Relaxed crystal structures

CsNbS2 (P63/mmc), relaxed in r2SCAN+rVV10:
{"group": "P6_3/mmc", "cell": {"a": 3.533, "c": 16.465}, "sites": [["Cs", "2a", 0, 0, 0], ["Nb", "2d", "1/3", "2/3", 0.75], ["S", "4f", "1/3", "2/3", 0.1585]]}

Cs2AgI5 (Pmm2), relaxed in r2SCAN+rVV10:
{"group": "Pmm2", "cell": {"a": 9.49, "b": 4.867, "c": 15.292}, "sites": [["Ag", "1a", 0, 0, -0.0083], ["Ag", "1c", 0.5, 0, 0], ["I", "2e", 0.2473, 0, 0.0979], ["I", "1b", 0, 0.5, 0.893], ["I", "1d", 0.5, 0.5, 0.9026], ["Cs", "1b", 0, 0.5, 0.2158], ["Cs", "1d", 0.5, 0.5, 0.2301], ["Cs", "2e", 0.261, 0, 0.7752], ["I", "1a", 0, 0, 0.3979], ["I", "2e", 0.3103, 0, 0.3867], ["I", "1d", 0.5, 0.5, 0.6047], ["I", "2f", 0.1866, 0.5, 0.5991]]}

Cs2AgI5 (Pm), relaxed in r2SCAN+rVV10:
{"group": "Pm", "cell": {"a": 9.474, "b": 4.805, "c": 15.539, "beta": 99.04}, "sites": [["Ag", "1a", 0.999, 0, 0.997], ["Ag", "1a", 0.4823, 0, 0.015], ["I", "1a", 0.2596, 0, 0.1172], ["I", "1a", 0.7727, 0, 0.0983], ["I", "1b", 0.9654, 0.5, 0.8955], ["I", "1b", 0.4651, 0.5, 0.9168], ["Cs", "1b", 0.5615, 0.5, 0.2246], ["Cs", "1b", 0.0314, 0.5, 0.2421], ["Cs", "1a", 0.2004, 0, 0.783], ["Cs", "1a", 0.6652, 0, 0.7762], ["I", "1a", 0.8164, 0, 0.3796], ["I", "1a", 0.5017, 0, 0.4048], ["I", "1a", 0.2035, 0, 0.4166], ["I", "1b", 0.3836, 0.5, 0.6338], ["I", "1b", 0.0513, 0.5, 0.6053], ["I", "1b", 0.7486, 0.5, 0.5985]]}

Cs2Ag3I7 (Pm), relaxed in r2SCAN+rVV10:
{"group": "Pm", "cell": {"a": 9.402, "b": 4.829, "c": 10.848, "beta": 99.28}, "sites": [["Ag", "1a", 0.992, 0, 0.002], ["Ag", "1a", 0.4731, 0, 1.0205], ["Ag", "1b", 0.1998, 0.5, 0.7966], ["I", "1a", 0.2561, 0, 0.1778], ["I", "1a", 0.7696, 0, 0.1615], ["I", "1b", 0.9379, 0.5, 0.8711], ["I", "1b", 0.4863, 0.5, 0.8933], ["Cs", "1b", 0.0319, 0.5, 0.3474], ["Cs", "1b", 0.5513, 0.5, 0.3195], ["I", "1a", 0.8026, 0, 0.5588], ["I", "1a", 0.502, 0, 0.5873], ["I", "1a", 0.1898, 0, 0.6215]]}

Cs2Ag3Br7 (Pm), relaxed in r2SCAN+rVV10:
{"group": "Pm", "cell": {"a": 8.958, "b": 5.044, "c": 8.791, "beta": 101.52}, "sites": [["Ag", "1a", 0.992, 0, 0.002], ["Ag", "1b", 0.7015, 0.5, -0.0864], ["Ag", "1a", 0.3027, 0, 0.9261], ["Br", "1a", 0.2598, 0, 0.2239], ["Br", "1a", 0.7456, 0, 0.1443], ["Br", "1b", 0.9856, 0.5, 0.9024], ["Br", "1b", 0.4153, 0.5, 0.909], ["Cs", "1b", 0.0167, 0.5, 0.3439], ["Cs", "1b", 0.545, 0.5, 0.3326], ["Br", "1a", 0.8498, 0, 0.6126], ["Br", "1a", 0.5733, 0, 0.6393], ["Br", "1a", 0.146, 0, 0.6256]]}

Cs2Ag3I7 (Pm), relaxed in r2SCAN+rVV10:
{"group": "Pm", "cell": {"a": 9.544, "b": 4.762, "c": 21.451, "beta": 96.46}, "sites": [["Ag", "1a", 0, 0, 0], ["Ag", "1a", 0.4848, 0, -0.0219], ["I", "1a", 0.2758, 0, 0.0627], ["I", "1a", 0.7461, 0, 0.0559], ["Ag", "1b", 0.2964, 0.5, 0.1342], ["Ag", "1b", 0.7604, 0.5, 0.128], ["I", "1b", 0.0398, 0.5, 0.1922], ["I", "1b", 0.5554, 0.5, 0.2136], ["Cs", "1a", 0.2998, 0, 0.2867], ["Cs", "1a", 0.8438, 0, 0.3002], ["I", "1b", 0.1179, 0.5, 0.397], ["I", "1b", 0.7407, 0.5, 0.4272], ["I", "1b", 0.4403, 0.5, 0.4165], ["I", "1b", 0.9859, 0.5, 0.9269], ["I", "1b", 0.459, 0.5, 0.9078], ["Ag", "1b", 0.1826, 0.5, 0.8385], ["Ag", "1b", 0.7207, 0.5, 0.8558], ["I", "1a", 0.168, 0, 0.7653], ["I", "1a", 0.7061, 0, 0.783], ["Cs", "1b", 0.8894, 0.5, 0.6728], ["Cs", "1b", 0.432, 0.5, 0.6953], ["I", "1a", 0.6114, 0, 0.5812], ["I", "1a", 0.2908, 0, 0.5623], ["I", "1a", -0.0101, 0, 0.5477]]}

Cs2Ag3I7 (Pm), relaxed in r2SCAN+rVV10:
{"group": "Pm", "cell": {"a": 9.378, "b": 4.682, "c": 21.954, "beta": 85.62}, "sites": [["Ag", "1a", 0, 0, 0.998], ["Ag", "1a", 0.4538, 0, 0.0107], ["I", "1a", 0.198, 0, 0.0886], ["I", "1a", 0.7233, 0, 0.064], ["I", "1b", 1.0115, 0.5, 0.9241], ["I", "1b", 0.4589, 0.5, 0.9387], ["Cs", "1b", 0.4641, 0.5, 0.1571], ["Cs", "1b", 0.9238, 0.5, 0.1764], ["Cs", "1a", 0.2698, 0, 0.8249], ["Cs", "1a", 0.7391, 0, 0.8581], ["I", "1a", 0.6488, 0, 0.2647], ["I", "1a", 0.3242, 0, 0.2862], ["I", "1a", 0.019, 0, 0.306], ["I", "1b", 0.5603, 0.5, 0.7459], ["I", "1b", 0.1864, 0.5, 0.6964], ["I", "1b", 0.8822, 0.5, 0.7246], ["I", "1b", 0.2182, 0.5, 0.4353], ["I", "1b", 0.7035, 0.5, 0.4216], ["Ag", "1a", 0.2595, 0, 0.5098], ["Ag", "1a", 0.7391, 0, 0.4967], ["Ag", "1b", 0.4533, 0.5, 0.5118], ["Ag", "1b", 0.9314, 0.5, 0.5003], ["I", "1a", 0.4899, 0, 0.5872], ["I", "1a", 0.9723, 0, 0.5744]]}
